Relaxed structures: Cu(111) on Hf-ended SrHfO3(010) (orthorhombic perovskite structure)

The metal film is strained to fit the substrate, and the learned potential PET-MAD placed it. DFT then relaxed the substrate's upper half and the film's two nearest planes, with the rest of the film rigid.

The substrate's slab alone (12 Hf, 36 O and 12 Sr atoms), relaxed in r2SCAN+rVV10:
60
Lattice="5.7537 5.781 0 -11.5074 5.781 0 0 0 26.0807" pbc="T T F"
O -0.382 3.041 5.5
O -8.248 5.931 5.5
O -2.494 5.931 5.5
O 3.26 5.931 5.5
O -6.136 8.822 5.5
O -0.382 8.822 5.5
Sr -2.777 2.668 5.641
Sr -5.853 5.559 5.641
Sr -0.099 5.559 5.641
Sr -8.531 8.449 5.641
Sr -2.777 8.449 5.641
Sr -5.853 11.34 5.641
O -4.088 4.096 7.228
O 1.665 4.096 7.228
O -10.296 6.987 7.227
O -4.542 6.987 7.227
O 1.212 6.987 7.227
O -4.088 9.878 7.228
Hf 0.007 2.865 7.483
Hf -8.637 5.756 7.483
Hf -2.884 5.756 7.483
Hf 2.87 5.756 7.483
Hf -5.747 8.646 7.483
Hf 0.007 8.646 7.483
O -1.626 1.633 7.821
O -7.004 4.524 7.821
O -1.251 4.524 7.821
O 4.503 4.524 7.821
O -7.38 7.414 7.821
O -1.626 7.414 7.821
O -5.369 2.862 9.562
O 0.384 2.862 9.562
O -9.018 5.752 9.561
O -3.264 5.752 9.561
O 2.49 5.752 9.561
O -5.369 8.643 9.562
Sr -0.06 0.102 9.686
Sr -2.82 2.993 9.685
Sr 2.934 2.993 9.685
Sr -5.814 5.883 9.686
Sr -0.06 5.884 9.686
Sr -2.82 8.774 9.685
O -1.487 1.512 11.303
O -7.15 4.402 11.305
O -1.396 4.402 11.305
O 4.358 4.402 11.305
O -7.241 7.293 11.303
O -1.487 7.293 11.303
Hf -5.697 2.924 11.493
Hf 0.057 2.924 11.493
Hf -8.693 5.814 11.493
Hf -2.94 5.814 11.493
Hf 2.814 5.814 11.493
Hf -5.697 8.705 11.493
O 1.364 1.398 11.789
O -4.248 4.29 11.788
O 1.505 4.29 11.788
O -4.39 7.179 11.789
O 1.364 7.179 11.789
O -4.248 10.071 11.788

The strained film alone (80 Cu atoms), relaxed in r2SCAN+rVV10:
80
Lattice="5.7537 5.781 0 -11.5074 5.781 0 0 0 26.0807" pbc="T T F"
Cu -3.037 1.946 13.885
Cu -0.736 2.525 13.885
Cu 1.566 3.103 13.885
Cu -4.764 3.681 13.885
Cu -2.462 4.259 13.885
Cu -8.791 4.837 13.885
Cu -0.161 4.837 13.885
Cu -6.49 5.415 13.885
Cu 2.141 5.415 13.885
Cu -4.188 5.993 13.885
Cu 4.442 5.993 13.885
Cu -10.517 6.571 13.885
Cu -1.887 6.571 13.885
Cu -8.216 7.149 13.885
Cu 0.415 7.149 13.885
Cu -5.914 7.727 13.885
Cu -3.613 8.306 13.885
Cu -1.311 8.884 13.885
Cu -7.64 9.462 13.885
Cu -5.339 10.04 13.885
Cu -0.337 1.198 15.999
Cu -4.364 2.354 15.999
Cu -2.063 2.932 15.999
Cu 0.239 3.51 15.999
Cu -6.091 4.088 15.999
Cu 2.54 4.088 15.999
Cu -3.789 4.666 15.999
Cu -10.118 5.244 15.999
Cu -1.488 5.244 15.999
Cu -7.817 5.822 15.999
Cu 0.814 5.822 15.999
Cu -5.515 6.4 15.999
Cu 3.115 6.4 15.999
Cu -3.214 6.979 15.999
Cu -9.543 7.557 15.999
Cu -0.912 7.557 15.999
Cu -7.241 8.135 15.999
Cu -4.94 8.713 15.999
Cu -2.638 9.291 15.999
Cu -6.666 10.447 15.999
Cu -1.665 1.604 18.113
Cu 0.636 2.182 18.113
Cu -3.391 3.338 18.113
Cu -1.09 3.916 18.113
Cu -7.419 4.494 18.113
Cu 1.212 4.494 18.113
Cu -5.117 5.072 18.113
Cu 3.513 5.072 18.113
Cu -2.816 5.65 18.113
Cu -9.145 6.228 18.113
Cu -0.514 6.228 18.113
Cu -6.843 6.806 18.113
Cu 1.787 6.806 18.113
Cu -4.542 7.385 18.113
Cu -2.241 7.963 18.113
Cu -8.57 8.541 18.113
Cu 0.061 8.541 18.113
Cu -6.268 9.119 18.113
Cu -3.967 9.697 18.113
Cu -5.693 11.431 18.113
Cu -3.008 1.989 20.169
Cu -0.706 2.567 20.169
Cu 1.595 3.145 20.169
Cu -4.734 3.723 20.169
Cu -2.432 4.301 20.169
Cu -8.761 4.879 20.169
Cu -0.131 4.879 20.169
Cu -6.46 5.458 20.169
Cu 2.171 5.458 20.169
Cu -4.158 6.036 20.169
Cu 4.472 6.036 20.169
Cu -10.488 6.614 20.169
Cu -1.857 6.614 20.169
Cu -8.186 7.192 20.169
Cu 0.445 7.192 20.169
Cu -5.885 7.77 20.169
Cu -3.583 8.348 20.169
Cu -1.282 8.926 20.169
Cu -7.611 9.504 20.169
Cu -5.309 10.082 20.169
